Relaxed surfaces of CuNb3F18 (R-3)

Miller indices refer to the conventional cell with roughly a = 8.6 Å, c = 27.6 Å. A slab's termination, or an adsorbate's site, needn't be the most stable one. Unless it was free, the lattice is the bulk crystal's, which may come from another functional.

A (0001) slab (4 Cu, 72 F and 12 Nb atoms, net moment 8 μB), relaxed in r2SCAN+rVV10:
88
Lattice="8.4796 0 0 -4.2398 7.3435 0 0 0 30.6722" pbc="T T F"
F 5.639 1.516 7.343
F 2.734 1.702 7.343
F 4.347 4.125 7.343
F -0.02 1.708 7.395
F -2.751 6.507 7.395
F 2.77 6.473 7.395
F -1.457 4.034 7.645
F 1.475 4.065 7.645
F -0.018 6.588 7.645
Nb 5.746 0.014 8.385
Nb 1.379 2.36 8.385
Nb 5.594 4.969 8.385
F 6.929 0.705 9.635
F 1.386 0.99 9.635
F 4.404 5.648 9.635
F 4.345 0.927 9.652
F 2.87 3.117 9.652
F 0.173 3.338 9.746
F 5.505 3.3 9.652
F -1.435 5.525 9.746
F 1.263 5.824 9.746
Cu 4.24 2.448 10.759
Cu 0 4.896 10.81
F 2.985 1.521 11.831
F 5.67 1.824 11.831
F 4.064 3.999 11.831
F -0.178 1.689 11.926
F -1.272 4.044 11.911
F 1.374 4.22 11.911
F 2.866 6.345 11.926
F -0.101 6.423 11.911
F -2.688 6.653 11.926
Nb -1.353 2.38 13.184
Nb 2.856 4.982 13.184
Nb -1.502 7.326 13.184
F 4.255 0.748 13.945
F 2.76 3.285 13.945
F 5.705 3.311 13.945
F 6.991 0.833 14.159
F 1.466 0.872 14.159
F -0.076 3.231 14.184
F 4.262 5.638 14.159
F 1.48 5.662 14.184
F -1.404 5.794 14.184
F 0.076 1.665 16.488
F -1.466 4.023 16.513
F 1.489 4.062 16.513
F -2.836 6.445 16.488
F -0.023 6.602 16.513
F 2.76 6.577 16.488
F 2.775 1.584 16.727
F 5.72 1.611 16.727
F 4.224 4.148 16.727
Nb 1.353 2.516 17.488
Nb -2.737 4.914 17.488
Nb 1.384 7.257 17.488
F 0.178 3.206 18.746
F -1.552 5.586 18.746
F 1.374 5.895 18.746
F 7.106 0.676 18.762
F 1.272 0.852 18.762
F 4.415 0.897 18.841
F 2.809 3.071 18.841
F 5.495 3.375 18.841
F 4.341 5.816 18.762
Cu 0 0 19.862
Cu 4.24 2.448 19.913
F -0.173 1.558 20.927
F 2.977 6.415 20.927
F -2.805 6.714 20.927
F 2.975 1.596 21.02
F 5.61 1.778 21.02
F -1.386 3.906 21.037
F 4.135 3.969 21.02
F 1.55 4.191 21.037
F -0.165 6.591 21.037
Nb -1.379 2.535 22.287
Nb 2.734 4.881 22.287
Nb -1.354 7.27 22.287
F 7.005 0.831 23.027
F 1.457 0.862 23.027
F 4.258 5.651 23.027
F 4.132 0.771 23.329
F 0.02 3.188 23.277
F 5.746 3.193 23.329
F 2.841 3.379 23.329
F -1.489 5.733 23.277
F 1.469 5.767 23.277

A (01-15) slab (6 Cu, 108 F and 18 Nb atoms, net moment 12 μB), relaxed in r2SCAN+rVV10:
132
Lattice="8.4796 0 0 4.2398 15.2502 0 0 0 32.3413" pbc="T T F"
F 1.736 4.28 7.442
F 8.564 2.401 8.645
F 2.771 2.329 9.097
F 5.694 2.642 9.138
Nb 1.4 3.59 9.103
F 3.048 8.571 9.526
F 8.748 4.934 9.673
F 2.934 4.782 9.853
F 6.99 0.443 10.12
F 4.26 0.409 10.195
F 1.389 0.211 10.326
Nb 5.625 1.545 10.642
F 4.206 6.743 10.995
F 10.028 7.032 11.016
F 1.263 3.012 11.109
F 7.057 6.645 11.06
F 7.125 2.894 11.244
F 4.383 3.082 11.249
Cu 4.134 4.951 11.273
Nb 2.775 8.419 11.365
F 10.049 9.784 11.625
F 4.361 9.372 11.653
F 9.978 13.597 11.748
F 7.019 13.574 11.77
F 4.214 13.82 11.91
Nb 5.747 14.861 12.054
F 5.657 1.144 12.449
F 5.58 5.054 12.43
F 8.584 1.103 12.533
Cu 8.487 2.979 12.532
F 8.331 4.857 12.471
F 2.688 0.923 12.632
F 2.827 4.955 12.554
Nb 7.117 6.468 12.901
F 2.922 7.721 13.104
F 8.566 11.677 13.152
F 5.758 7.634 13.254
F 8.496 7.606 13.267
F 5.708 11.814 13.398
F 11.27 11.766 13.43
Nb 9.838 12.953 13.459
F 1.422 3.107 13.794
F 7.232 2.88 13.943
F 4.018 3.101 13.937
F 8.667 14.263 14.056
F 5.503 14.455 14.058
F 11.289 14.209 14.238
F 6.985 5.592 14.54
Nb 2.831 4.352 14.615
F 9.902 5.564 14.629
F 6.996 9.737 14.55
F 4.211 9.763 14.625
F 9.895 9.609 14.675
F 4.112 5.642 14.813
Nb 5.622 10.867 14.994
F 5.787 1.169 15.32
F 2.835 0.933 15.527
F 8.374 0.969 15.459
F 9.746 12.37 15.478
F 4.416 12.451 15.537
Cu 4.241 14.334 15.471
F 7.107 12.23 15.582
Nb 6.974 2.443 15.954
F 5.736 7.722 16.023
F 8.494 3.515 16.108
F 5.709 3.752 16.173
F 2.771 7.669 16.168
F 8.465 7.906 16.233
F 2.743 3.699 16.318
Nb 9.985 8.978 16.387
F 5.644 10.488 16.814
F 8.304 14.22 16.804
F 5.612 14.441 16.759
F 8.585 10.452 16.882
Cu 8.479 12.337 16.87
F 11.453 14.301 16.864
F 11.172 10.252 17.021
Nb 2.858 0.554 17.348
F 4.367 5.779 17.528
F 4.268 1.658 17.716
F 7.064 1.812 17.666
F 7.058 5.857 17.712
Nb 5.648 7.069 17.726
F 1.483 1.684 17.791
F 9.974 5.829 17.802
F 9.91 12.462 18.103
F 7.217 12.217 18.284
F 4.052 12.408 18.285
F 4.462 8.32 18.404
F 9.727 8.541 18.398
F 7.057 8.314 18.547
Nb 11.361 13.719 18.882
F 7.011 14.857 18.943
F 9.929 14.906 18.911
F 2.722 3.787 19.088
F 8.463 3.815 19.074
F 5.558 3.7 19.237
F 12.633 14.994 19.189
Nb 9.842 4.953 19.441
F 5.791 10.498 19.709
F 5.653 6.466 19.787
Cu 8.472 8.442 19.809
F 8.376 10.318 19.808
F 2.9 6.367 19.912
F 8.628 6.564 19.87
F 11.302 10.277 19.892
Nb 6.972 11.81 20.287
F 8.506 12.851 20.431
F 5.701 13.097 20.572
F 11.221 13.074 20.593
F 6.91 1.638 20.717
F 4.119 2.049 20.689
Nb 5.704 3.002 20.976
Cu 4.345 6.47 21.068
F 4.096 8.339 21.092
F 9.835 8.527 21.098
F 7.217 8.409 21.232
F 6.931 4.389 21.325
F 4.273 4.678 21.346
F 1.423 4.776 21.281
Nb 2.855 9.876 21.699
F 7.091 11.21 22.015
F 4.219 11.012 22.146
F 9.969 10.978 22.221
F 5.545 6.639 22.489
F 8.212 6.487 22.668
F 5.432 2.85 22.815
Nb 7.08 7.831 23.239
F 2.786 8.779 23.203
F 5.709 9.092 23.244
F 8.395 9.021 23.696
F 6.743 7.141 24.899

A (01-12) slab (4 Cu, 72 F and 12 Nb atoms, net moment 8 μB), relaxed in r2SCAN+rVV10:
88
Lattice="8.4796 0 0 0 10.3314 0 0 0 29.442" pbc="T T F"
F 1.731 6.99 7.411
F 3.022 1.46 7.506
F 1.55 3.445 8.903
F 4.343 3.094 9.084
F 0.298 8.575 9.149
Nb 2.762 2.102 9.236
Nb 1.396 7.091 9.204
F 0.051 5.859 9.324
F 2.938 8.493 9.388
F 1.54 0.697 9.524
F 4.197 0.433 9.603
F 5.675 6.289 9.628
F 7.054 0.368 9.701
F 2.773 5.962 9.749
Cu 4.127 9.251 10.606
F 2.92 2.213 11.107
F 0.009 2.172 11.305
F 5.756 2.196 11.271
F 1.26 7.428 11.276
Nb 7.109 0.983 11.444
F 6.994 4.692 11.427
Nb 5.618 5.902 11.445
F 7.119 7.386 11.436
F 4.379 7.554 11.386
F 4.238 4.711 11.568
F 5.573 9.839 11.612
F 1.401 4.595 11.723
F 8.328 9.675 11.735
F 2.825 9.795 11.774
Cu 0.002 7.995 12.572
F 6.977 0.879 13.3
F 5.681 6.286 13.26
F 1.416 0.893 13.4
F 0.102 6.291 13.367
F 4.105 1.037 13.534
Nb 1.507 4.743 13.542
F 2.69 6.172 13.557
F 5.747 3.465 13.726
F 1.416 8.64 13.669
F 8.46 3.712 13.843
F 4.013 8.696 13.818
F 2.776 3.466 13.88
F 7.229 8.502 13.902
Nb 2.824 10.115 13.895
Nb 5.656 3.588 15.547
F 1.251 5.201 15.54
F 4.467 5.008 15.624
F 0.02 9.991 15.599
F 5.703 10.237 15.562
F 2.732 10.238 15.716
F 7.063 5.063 15.773
F 4.374 2.335 15.908
F 5.79 7.532 15.885
Nb 6.973 8.961 15.9
F 7.063 2.479 16.042
F 1.502 2.493 16.142
F 8.378 7.412 16.075
F 2.799 7.417 16.182
Cu 8.477 5.708 16.87
F 5.655 3.908 17.668
F 0.151 4.028 17.707
F 7.079 9.108 17.719
F 2.907 3.864 17.83
F 4.241 8.992 17.874
Nb 1.37 2.388 17.998
F 1.36 6.317 18.006
Nb 2.862 7.801 17.997
F 1.486 9.012 18.015
F 8.471 1.2 18.137
F 4.101 6.149 18.056
F 2.724 1.176 18.171
F 7.22 6.275 18.166
F 5.559 1.159 18.335
Cu 4.353 4.452 18.836
F 1.425 3.003 19.741
F 5.707 7.741 19.693
F 4.282 2.939 19.839
F 2.804 7.415 19.814
F 6.939 2.675 19.918
F 5.542 5.21 20.054
F 8.428 7.845 20.118
Nb 5.718 1.27 20.206
Nb 7.084 6.613 20.238
F 8.181 5.128 20.293
F 4.136 0.277 20.358
F 6.93 10.258 20.539
F 5.457 1.911 21.936
F 6.749 6.713 22.031

A (10-11) slab (4 Cu, 72 F and 12 Nb atoms, net moment 8 μB), relaxed in r2SCAN+rVV10:
88
Lattice="8.4796 0 0 -4.2398 9.4214 0 0 0 32.448" pbc="T T F"
F 1.528 2.811 7.218
F 4.348 2.492 7.567
F 2.857 0.332 7.67
Nb 2.729 2.053 8.377
F 2.973 3.476 9.58
F 1.544 1.338 9.664
F 4.209 1.123 9.805
F 5.766 3.646 9.79
F 0.008 3.67 9.844
F 7.071 1.231 9.911
Nb 7.114 2.878 10.745
F -2.548 6.364 10.844
F 4.516 8.707 11.014
F -1.304 8.799 11.241
Cu 4.14 0.773 11.574
F 5.57 1.906 11.884
F 2.842 1.983 12.035
F -0.155 1.867 12.1
Nb -2.841 7.689 12.067
F -1.509 4.046 12.191
F 1.405 4.128 12.223
F 4.086 4.384 12.189
F 1.482 7.307 13.044
F 4.294 6.936 13.061
F -1.477 7.205 13.247
F 4.414 0.059 13.305
Nb 2.832 3.683 13.32
F -2.957 9.372 13.325
F 7.123 0.017 13.492
Cu 0.015 1.248 13.865
F 1.426 2.469 14.209
F 4.03 2.612 14.246
F 7.228 2.516 14.486
F 5.691 4.922 14.493
F 2.72 5.018 14.565
Nb 1.397 8.401 14.551
F 0.003 4.768 14.672
F 2.782 7.595 15.439
F 0.015 7.605 15.453
F 5.646 0.533 15.565
F 0.12 0.581 15.628
Nb -1.514 4.219 15.609
F -2.827 7.649 15.627
F 2.707 0.628 15.86
F 5.772 3.188 16.588
F -0.12 3.235 16.82
F -1.413 5.588 16.821
Nb -2.726 9.019 16.839
F 2.833 3.283 16.883
F 1.457 5.642 17.009
F 4.225 5.632 16.995
F 4.237 8.469 17.776
Nb 2.843 4.836 17.897
F 1.519 8.219 17.883
F 1.251 1.3 17.962
F -1.451 8.316 17.955
F 4.45 1.204 18.202
F 7.054 1.347 18.239
Cu -0.015 2.568 18.583
F 1.356 3.799 18.956
Nb 5.648 0.133 19.128
F 4.066 3.757 19.143
F -1.282 3.865 19.123
F 5.717 6.032 19.201
F 2.757 5.93 19.404
F -0.055 6.301 19.387
F 2.835 9.109 20.225
F 0.155 1.949 20.349
F 0.154 8.853 20.259
F -2.731 9.191 20.257
F 5.638 1.833 20.413
Nb -1.399 5.548 20.381
F 2.91 1.91 20.564
Cu 4.34 3.043 20.874
F 5.544 4.438 21.207
F -0.277 4.53 21.434
F -1.691 6.874 21.604
Nb 1.366 0.938 21.703
F 1.408 2.585 22.537
F -0.008 0.146 22.604
F 4.27 2.693 22.643
F 2.713 0.17 22.658
F 6.935 2.478 22.785
F 5.507 0.34 22.868
Nb 5.751 1.763 24.071
F 5.623 3.484 24.778
F 4.131 1.324 24.881
F 6.951 1.005 25.23

A (0001) slab (6 Cu, 108 F and 18 Nb atoms, net moment 12 μB), relaxed in r2SCAN+rVV10 with the first 44 atoms held:
132
Lattice="8.4796 0 0 -4.2398 7.3435 0 0 0 39.77" pbc="T T F"
F 0.075 1.665 16.488
F -1.465 4.024 16.513
F 1.487 4.063 16.513
F -2.836 6.446 16.488
F -0.022 6.6 16.513
F 2.76 6.576 16.488
F 2.773 1.583 16.725
F 5.722 1.61 16.725
F 4.224 4.15 16.725
Nb 1.353 2.516 17.487
Nb -2.737 4.914 17.487
Nb 1.384 7.257 17.487
F 0.178 3.204 18.747
F -1.554 5.587 18.747
F 1.376 5.896 18.747
F 7.106 0.676 18.762
F 1.272 0.851 18.762
F 4.413 0.897 18.836
F 2.81 3.074 18.836
F 5.496 3.373 18.836
F 4.341 5.816 18.762
Cu 0 0 19.862
Cu 4.24 2.448 19.908
F -0.173 1.551 20.934
F 2.983 6.418 20.934
F -2.81 6.718 20.934
F 2.968 1.597 21.008
F 5.613 1.772 21.008
F -1.376 3.896 21.023
F 4.139 3.975 21.008
F 1.554 4.204 21.023
F -0.178 6.588 21.023
Nb -1.384 2.535 22.283
Nb 2.737 4.877 22.283
Nb -1.353 7.275 22.283
F 6.998 0.838 23.045
F 1.467 0.865 23.045
F 4.255 5.641 23.045
F 4.165 0.783 23.282
F 0.022 3.191 23.257
F 5.719 3.215 23.282
F 2.836 3.345 23.282
F -1.487 5.729 23.257
F 1.465 5.767 23.257
F 5.639 1.516 7.343
F 2.734 1.702 7.343
F 4.347 4.125 7.343
F -0.02 1.708 7.395
F -2.751 6.507 7.395
F 2.77 6.473 7.395
F -1.457 4.034 7.645
F 1.475 4.065 7.645
F -0.018 6.588 7.645
Nb 5.746 0.014 8.385
Nb 1.379 2.36 8.385
Nb 5.594 4.969 8.385
F 6.929 0.705 9.635
F 1.386 0.99 9.635
F 4.404 5.648 9.635
F 4.345 0.927 9.652
F 2.87 3.117 9.652
F 0.173 3.338 9.746
F 5.505 3.3 9.652
F -1.435 5.525 9.746
F 1.263 5.824 9.746
Cu 4.24 2.448 10.759
Cu 0 4.896 10.81
F 2.985 1.521 11.831
F 5.67 1.824 11.831
F 4.064 3.999 11.831
F -0.178 1.689 11.926
F -1.272 4.044 11.911
F 1.374 4.22 11.911
F 2.866 6.345 11.926
F -0.101 6.423 11.911
F -2.688 6.653 11.926
Nb -1.353 2.38 13.184
Nb 2.856 4.982 13.184
Nb -1.502 7.326 13.184
F 4.255 0.748 13.945
F 2.76 3.285 13.945
F 5.705 3.311 13.945
F 6.991 0.833 14.159
F 1.466 0.872 14.159
F -0.076 3.231 14.184
F 4.262 5.638 14.159
F 1.48 5.662 14.184
F -1.404 5.794 14.184
F 2.774 1.575 25.611
F 5.728 1.614 25.611
F 1.404 3.997 25.586
F -1.48 4.129 25.586
F 4.217 4.154 25.611
F 0.076 6.561 25.586
F -0.015 1.7 25.825
F -2.76 6.507 25.825
F 2.775 6.48 25.825
Nb 5.593 0.068 26.586
Nb 1.502 2.466 26.586
Nb 5.624 4.81 26.586
F 4.418 0.758 27.844
F 2.688 3.138 27.844
F 5.614 3.447 27.844
F 7.049 0.623 27.939
F 1.255 0.927 27.939
F 0.101 3.368 27.859
F -1.374 5.572 27.859
F 1.272 5.747 27.859
F 4.415 5.793 27.939
Cu 0 0 29.011
Cu 0 4.896 28.96
F -1.263 3.967 30.024
F 1.435 4.266 30.024
F -0.173 6.453 30.024
F -0.105 1.521 30.118
F 2.854 1.458 30.135
F 5.79 1.743 30.135
F 4.075 4.143 30.135
F 2.975 6.492 30.118
F -2.87 6.674 30.118
Nb 2.861 0.088 31.385
Nb 6.974 2.434 31.385
Nb 2.885 4.822 31.385
F 0.018 3.203 32.125
F -1.475 5.726 32.125
F 1.457 5.758 32.125
F 1.506 0.746 32.427
F 4.259 0.74 32.375
F 7.081 0.932 32.427
F 2.751 3.285 32.375
F 5.709 3.319 32.375
F 4.132 5.666 32.427
